Relaxed surfaces of SMoN2Ge (P3m1)

Miller indices refer to the conventional cell with roughly a = 3.1 Å, c = 8.6 Å. A slab's termination, or an adsorbate's site, needn't be the most stable one. Unless it was free, the lattice is the bulk crystal's, which may come from another functional.

A (0001) slab (2 Ge, 2 Mo, 4 N and 2 S atoms), relaxed in r2SCAN with the first 4 atoms held:
10
Lattice="3.0502 0 0 -1.5251 2.6416 0 0 0 28.3605" pbc="T T F"
Ge 0 0 11.934
N 1.525 0.881 12.5
S 0 0 15.861
Mo 0 1.761 17.46
S 0 0 7.291
Mo 0 1.761 8.89
N 0 0 10.077
N 0 0 18.646
Ge 0 0 20.503
N 1.525 0.881 21.069

A (11-20) slab (7 Ge, 7 Mo, 14 N and 7 S atoms), relaxed in r2SCAN:
35
Lattice="5.2831 0 0 0 8.5709 0 0 0 23.7306" pbc="T T F"
S 0.068 0.076 7.031
N 3.432 5.123 7.236
N 0.214 2.84 7.329
Mo 1.702 1.681 7.419
Ge 5.08 4.598 7.482
Mo 4.396 1.574 8.74
S 2.692 8.531 8.731
Ge 2.624 4.672 8.772
N 2.667 2.752 8.887
N 0.864 5.22 8.865
Mo 1.8 1.531 10.336
N 0.016 2.706 10.332
S 0.009 8.524 10.272
Ge 5.263 4.584 10.362
N 3.505 5.137 10.357
Mo 4.434 1.528 11.865
N 2.661 2.697 11.865
Ge 2.631 4.567 11.865
N 0.877 5.133 11.865
S 2.67 8.491 11.865
Mo 1.8 1.531 13.395
N 0.016 2.706 13.399
Ge 5.263 4.584 13.368
N 3.505 5.137 13.373
S 0.009 8.524 13.459
N 2.667 2.752 14.844
N 0.864 5.22 14.866
Mo 4.396 1.574 14.99
Ge 2.624 4.672 14.958
S 2.692 8.531 15
Ge 5.08 4.598 16.248
Mo 1.702 1.681 16.312
N 0.214 2.84 16.402
N 3.432 5.123 16.494
S 0.068 0.076 16.699

A (10-14) slab (7 Ge, 7 Mo, 14 N and 7 S atoms), relaxed in r2SCAN with the first 15 atoms held:
35
Lattice="3.0502 0 0 0 13.6054 0 0 0 25.0646" pbc="T T F"
S 0 9.486 10.618
N 1.525 3.95 10.781
Mo 0 11.861 10.75
Ge 0 2.91 10.897
N 1.525 13.293 11.118
S 1.525 7.435 12.282
N 0 1.898 12.445
Mo 1.525 9.81 12.415
Ge 1.525 0.858 12.561
N 0 11.242 12.782
S 0 5.383 13.946
Mo 0 7.758 14.079
N 1.525 13.452 14.109
Ge 0 12.412 14.225
N 1.525 9.19 14.446
S 0 0.121 7.171
Mo 0 2.391 7.681
N 1.525 8.245 7.69
N 1.525 3.627 7.886
Ge 0 7.605 8.226
S 1.525 11.526 8.932
Mo 1.525 0.267 9.05
N 0 5.966 9.099
Ge 1.525 4.967 9.203
N 0 1.694 9.506
Mo 1.525 5.783 15.735
N 0 11.404 15.749
Ge 1.525 10.363 15.921
S 1.525 3.345 16.13
N 0 7.178 16.077
N 1.525 9.358 17.421
Ge 0 8.269 17.721
Mo 0 4.274 17.785
N 1.525 5.459 17.871
S 0 2.778 19.368

A (10-14) slab (7 Ge, 7 Mo, 14 N and 7 S atoms), relaxed in r2SCAN with the first 15 atoms held:
35
Lattice="3.0502 0 0 0 13.6054 0 0 0 25.0646" pbc="T T F"
S 0 9.486 10.618
N 1.525 3.95 10.781
Mo 0 11.861 10.75
Ge 0 2.91 10.897
N 1.525 13.293 11.118
S 1.525 7.435 12.282
N 0 1.898 12.445
Mo 1.525 9.81 12.415
Ge 1.525 0.858 12.561
N 0 11.242 12.782
S 0 5.383 13.946
Mo 0 7.758 14.079
N 1.525 13.452 14.109
Ge 0 12.412 14.225
N 1.525 9.19 14.446
S 0 0.131 7.174
Mo 0 2.412 7.679
N 1.525 8.24 7.681
N 1.525 3.626 7.875
Ge 0 7.604 8.222
S 1.525 11.531 8.931
Mo 1.525 0.271 9.053
N 0 5.959 9.088
Ge 1.525 4.963 9.208
N 0 1.697 9.506
Mo 1.525 5.792 15.738
N 0 11.405 15.749
Ge 1.525 10.363 15.922
N 0 7.18 16.07
S 1.525 3.358 16.155
N 1.525 9.352 17.417
Ge 0 8.27 17.727
Mo 0 4.302 17.805
N 1.525 5.502 17.866
S 0 2.865 19.418

A (10-13) slab (6 Ge, 6 Mo, 12 N and 6 S atoms), relaxed in r2SCAN with the first 12 atoms held:
30
Lattice="3.0502 0 0 1.5251 11.6731 0 0 0 25.6985" pbc="T T F"
Ge 1.525 1.598 10.65
Mo 3.05 8.644 11.169
N 1.525 10.114 11.329
S 3.05 6.275 11.377
N 1.525 0.818 12.327
Ge 1.525 11.478 12.59
Mo 1.525 6.851 13.109
S 1.525 4.481 13.316
N 3.05 8.321 13.269
N 1.525 10.697 14.267
Ge 3.05 9.684 14.529
Mo 3.05 5.057 15.048
S 3.05 9.954 7.349
N 3.05 1.692 7.44
Mo 1.525 0.615 7.535
N 1.525 4.421 8.417
Ge 3.05 3.693 8.842
Mo 1.525 10.375 9.206
S 1.525 8.036 9.427
N 1.525 0.168 9.454
N 3.05 2.555 10.358
N 1.525 6.537 15.202
S 3.05 2.638 15.564
N 3.05 8.905 16.176
Ge 1.525 7.903 16.515
Mo 1.525 3.616 17.157
N 3.05 4.835 17.226
N 1.525 7.25 18.188
S 1.525 2.228 18.838
Ge 3.05 6.499 19.049

A (10-13) slab (6 Ge, 6 Mo, 12 N and 6 S atoms), relaxed in r2SCAN with the first 12 atoms held:
30
Lattice="3.0502 0 0 1.5251 11.6731 0 0 0 25.6985" pbc="T T F"
Ge 1.525 1.598 10.65
Mo 3.05 8.644 11.169
N 1.525 10.114 11.329
S 3.05 6.275 11.377
N 1.525 0.818 12.327
Ge 1.525 11.478 12.59
Mo 1.525 6.851 13.109
S 1.525 4.481 13.316
N 3.05 8.321 13.269
N 1.525 10.697 14.267
Ge 3.05 9.684 14.529
Mo 3.05 5.057 15.048
N 3.05 1.63 7.291
S 3.05 9.944 7.357
Mo 1.525 0.604 7.5
N 1.525 4.547 8.553
Ge 3.05 3.897 9.079
Mo 1.525 10.38 9.21
N 1.525 0.191 9.438
S 1.525 8.042 9.427
N 3.05 2.57 10.389
N 1.525 6.536 15.198
S 3.05 2.634 15.561
N 3.05 8.903 16.173
Ge 1.525 7.901 16.517
Mo 1.525 3.609 17.154
N 3.05 4.844 17.223
N 1.525 7.24 18.182
S 1.525 2.256 18.83
Ge 3.05 6.453 19.018
